Relaxed point defects in Y3Zr2Pt3 (P63/mcm)

Each is one defect in a periodic cell, named by the atoms that it adds and removes. Nearby atoms may have rearranged, and its site needn't be the most stable one. Unless it was free, the lattice is the bulk crystal's, which may come from another functional.

One interstitial H atom (HPt12Y12Zr8, net moment 1.3 μB), relaxed in r2SCAN with the lattice free:
33
Lattice="4.2504 7.3619 0 4.2504 -7.3619 0 0 0 -11.2889" pbc="T T T"
Y 3.19 -5.474 -9.91
Pt 1.736 -2.956 -9.885
Y 2.167 0.024 -9.91
Pt 5.074 0.024 -9.885
Pt 1.736 3.005 -9.885
Y 3.19 5.523 -9.91
Zr 4.266 -2.43 -8.484
H 0.015 0.024 -8.484
Zr 4.266 2.478 -8.484
Pt 2.545 -4.357 -7.083
Y 1.091 -1.839 -7.058
Pt 3.457 0.024 -7.083
Y 6.364 0.024 -7.058
Y 1.091 1.888 -7.058
Pt 2.545 4.405 -7.083
Zr 4.266 -2.43 -5.667
Zr 4.266 2.478 -5.667
Y 3.178 -5.454 -4.276
Y 2.19 0.024 -4.276
Y 3.178 5.503 -4.276
Pt 1.733 -2.95 -4.246
Pt 5.081 0.024 -4.246
Pt 1.733 2.999 -4.246
Zr 4.266 -2.43 -2.839
Zr 4.266 2.478 -2.839
Pt 2.548 -4.363 -1.433
Y 1.103 -1.859 -1.403
Pt 3.45 0.024 -1.433
Y 6.341 0.024 -1.403
Y 1.103 1.908 -1.403
Pt 2.548 4.412 -1.433
Zr 4.266 -2.43 -0.012
Zr 4.266 2.478 -0.012
